Relaxed structures: BaCaSr2Zn2Bi4

Biaxial strain was applied to BaCaSr2Zn2Bi4 in the (001) plane. Positive strain is tensile. Indices refer to the conventional cell of the ordered crystal (Cm). The atoms and the rest of the lattice relaxed, so that the only stress is the imposed one.

BaCaSr2Zn2Bi4 (Cm), relaxed in r2SCAN (VASP):
{"group": "Cm", "cell": {"a": 17.765, "b": 4.775, "c": 8.047, "beta": 93.59}, "sites": [["Ba", "2a", 0.2129, 0, 0.031], ["Bi", "2a", 0.0656, 0.5, 0.9889], ["Bi", "2a", 0.1672, 0, 0.4599], ["Bi", "2a", 0.3365, 0.5, 0.9036], ["Bi", "2a", 0.4259, 0, 0.4704], ["Ca", "2a", 0.295, 0.5, 0.5166], ["Sr", "2a", 0.0211, 0, 0.6972], ["Sr", "2a", 0.4746, 0.5, 0.1951], ["Zn", "2a", 0.0886, 0.5, 0.3556], ["Zn", "2a", 0.4127, 0, 0.8384]]}

BaCaSr2Zn2Bi4 (Cm), -1.5% biaxial strain in the (001) plane, relaxed in r2SCAN (VASP):
{"group": "Cm", "cell": {"a": 17.499, "b": 4.704, "c": 8.196, "beta": 94.07}, "sites": [["Ba", "2a", 0.215, 0, 0.0437], ["Bi", "2a", 0.0662, 0.5, 0.9898], ["Bi", "2a", 0.1669, 0, 0.4574], ["Bi", "2a", 0.3351, 0.5, 0.8971], ["Bi", "2a", 0.4256, 0, 0.468], ["Ca", "2a", 0.2949, 0.5, 0.5195], ["Sr", "2a", 0.0233, 0, 0.6975], ["Sr", "2a", 0.4725, 0.5, 0.1928], ["Zn", "2a", 0.0876, 0.5, 0.3551], ["Zn", "2a", 0.4128, 0, 0.836]]}

BaCaSr2Zn2Bi4 (Cm), -1.5% biaxial strain in the (001) plane, relaxed in PBEsol (VASP):
{"group": "Cm", "cell": {"a": 17.187, "b": 4.685, "c": 8.052, "beta": 94.82}, "sites": [["Ba", "2a", 0.2173, 0, 0.0492], ["Bi", "2a", 0.0683, 0.5, 0.9906], ["Bi", "2a", 0.1673, 0, 0.464], ["Bi", "2a", 0.3331, 0.5, 0.8942], ["Bi", "2a", 0.4241, 0, 0.4643], ["Ca", "2a", 0.2943, 0.5, 0.5121], ["Sr", "2a", 0.022, 0, 0.6989], ["Sr", "2a", 0.4738, 0.5, 0.1924], ["Zn", "2a", 0.0879, 0.5, 0.3563], ["Zn", "2a", 0.4119, 0, 0.8347]]}

BaCaSr2Zn2Bi4 (Cm), +1.5% biaxial strain in the (001) plane, relaxed in r2SCAN (VASP):
{"group": "Cm", "cell": {"a": 18.034, "b": 4.847, "c": 7.91, "beta": 93.35}, "sites": [["Ba", "2a", 0.2112, 0, 0.0197], ["Bi", "2a", 0.0649, 0.5, 0.9881], ["Bi", "2a", 0.1672, 0, 0.4636], ["Bi", "2a", 0.3372, 0.5, 0.9102], ["Bi", "2a", 0.4259, 0, 0.4721], ["Ca", "2a", 0.2953, 0.5, 0.5137], ["Sr", "2a", 0.0187, 0, 0.6973], ["Sr", "2a", 0.4765, 0.5, 0.1976], ["Zn", "2a", 0.091, 0.5, 0.3543], ["Zn", "2a", 0.4122, 0, 0.8401]]}

BaCaSr2Zn2Bi4 (Cm), +1.5% biaxial strain in the (001) plane, relaxed in PBEsol (VASP):
{"group": "Cm", "cell": {"a": 17.71, "b": 4.827, "c": 7.745, "beta": 93.81}, "sites": [["Ba", "2a", 0.2126, 0, 0.0205], ["Bi", "2a", 0.067, 0.5, 0.9881], ["Bi", "2a", 0.1677, 0, 0.4694], ["Bi", "2a", 0.3362, 0.5, 0.9078], ["Bi", "2a", 0.4245, 0, 0.4683], ["Ca", "2a", 0.2944, 0.5, 0.5046], ["Sr", "2a", 0.0173, 0, 0.6978], ["Sr", "2a", 0.4785, 0.5, 0.1969], ["Zn", "2a", 0.0894, 0.5, 0.3615], ["Zn", "2a", 0.4124, 0, 0.8417]]}

BaCaSr2Zn2Bi4 (Cm), +3% biaxial strain in the (001) plane, relaxed in r2SCAN (VASP):
{"group": "Cm", "cell": {"a": 18.301, "b": 4.918, "c": 7.782, "beta": 93.2}, "sites": [["Ba", "2a", 0.2101, 0, 0.0084], ["Bi", "2a", 0.0645, 0.5, 0.9879], ["Bi", "2a", 0.1669, 0, 0.467], ["Bi", "2a", 0.338, 0.5, 0.9156], ["Bi", "2a", 0.4259, 0, 0.4726], ["Ca", "2a", 0.2957, 0.5, 0.5093], ["Sr", "2a", 0.0168, 0, 0.6979], ["Sr", "2a", 0.4786, 0.5, 0.1992], ["Zn", "2a", 0.0913, 0.5, 0.3571], ["Zn", "2a", 0.4122, 0, 0.8419]]}

BaCaSr2Zn2Bi4 (Cm), +3% biaxial strain in the (001) plane, relaxed in PBEsol (VASP):
{"group": "Cm", "cell": {"a": 17.973, "b": 4.899, "c": 7.605, "beta": 93.31}, "sites": [["Ba", "2a", 0.211, 0, 0.0061], ["Bi", "2a", 0.0665, 0.5, 0.9868], ["Bi", "2a", 0.1673, 0, 0.4697], ["Bi", "2a", 0.3373, 0.5, 0.9152], ["Bi", "2a", 0.4249, 0, 0.4702], ["Ca", "2a", 0.2946, 0.5, 0.4997], ["Sr", "2a", 0.0153, 0, 0.6981], ["Sr", "2a", 0.4807, 0.5, 0.1989], ["Zn", "2a", 0.0893, 0.5, 0.3644], ["Zn", "2a", 0.4129, 0, 0.8477]]}

BaCaSr2Zn2Bi4 (Cm), +3% biaxial strain in the (001) plane, other dimensions held, relaxed in r2SCAN (VASP):
{"group": "Cm", "cell": {"a": 18.3, "b": 4.918, "c": 8.049, "beta": 93.73}, "sites": [["Ba", "2a", 0.2115, 0, 0.0198], ["Bi", "2a", 0.064, 0.5, 0.99], ["Bi", "2a", 0.1655, 0, 0.4601], ["Bi", "2a", 0.3385, 0.5, 0.9085], ["Bi", "2a", 0.4264, 0, 0.4736], ["Ca", "2a", 0.2955, 0.5, 0.5179], ["Sr", "2a", 0.0187, 0, 0.6976], ["Sr", "2a", 0.4767, 0.5, 0.198], ["Zn", "2a", 0.0901, 0.5, 0.3531], ["Zn", "2a", 0.4131, 0, 0.8382]]}

BaCaSr2Zn2Bi4 (Cm), +3% biaxial strain in the (001) plane, other dimensions held, relaxed in PBEsol (VASP):
{"group": "Cm", "cell": {"a": 17.972, "b": 4.899, "c": 7.895, "beta": 94.43}, "sites": [["Ba", "2a", 0.2133, 0, 0.0207], ["Bi", "2a", 0.0659, 0.5, 0.9908], ["Bi", "2a", 0.166, 0, 0.4652], ["Bi", "2a", 0.3376, 0.5, 0.9058], ["Bi", "2a", 0.4251, 0, 0.4699], ["Ca", "2a", 0.2944, 0.5, 0.5096], ["Sr", "2a", 0.0176, 0, 0.6986], ["Sr", "2a", 0.4785, 0.5, 0.1977], ["Zn", "2a", 0.0886, 0.5, 0.3598], ["Zn", "2a", 0.4131, 0, 0.8388]]}
